Relaxed crystal structures

Pr2CoPtO6 (P21/c), relaxed in r2SCAN+U:
{"group": "P2_1/c", "cell": {"a": 5.492, "b": 5.783, "c": 9.587, "beta": 124.94}, "sites": [["Pr", "4e", 0.2671, 0.0617, 0.7501], ["Co", "2a", 0, 0, 0], ["Pt", "2d", 0.5, 0, 0.5], ["O", "4e", 0.1575, 0.0275, 0.2515], ["O", "4e", 0.2492, 0.6984, 0.0478], ["O", "4e", 0.3559, 0.2073, 0.0501]]}

PrCoO3 (Pnma), relaxed in r2SCAN+U:
{"group": "Pbnm", "cell": {"a": 5.427, "b": 5.352, "c": 7.582}, "sites": [["Pr", "4c", 0.9948, 0.0206, 0.25], ["Co", "4b", 0.5, 0, 0], ["O", "4c", 0.0662, 0.4962, 0.25], ["O", "8d", 0.7323, 0.2689, 0.0361]]}

PrCoO3 (R-3c), relaxed in r2SCAN+U:
{"group": "R-3c", "cell": {"a": 5.426, "c": 12.916}, "sites": [["Pr", "6a", 0, 0, 0.25], ["Co", "6b", 0, 0, 0], ["O", "18e", 0.4425, 0, 0.25]]}

Pr4Co2O9 (P2), relaxed in r2SCAN+U:
{"group": "P2", "cell": {"a": 5.699, "b": 5.389, "c": 6.758, "beta": 114.46}, "sites": [["Pr", "2e", 0.6484, 0, 0.2846], ["Pr", "2e", 0.1409, 0.4767, 0.2892], ["Co", "1a", 0, 0.978, 0], ["Co", "1c", 0.5, 0.5006, 0], ["O", "2e", 0.0847, 0.9561, 0.3111], ["O", "2e", 0.7334, 0.5219, 0.3163], ["O", "2e", 0.2632, 0.2423, 0.014], ["O", "2e", 0.2885, 0.7341, 0.0611], ["O", "1d", 0.5, 0.233, 0.5]]}
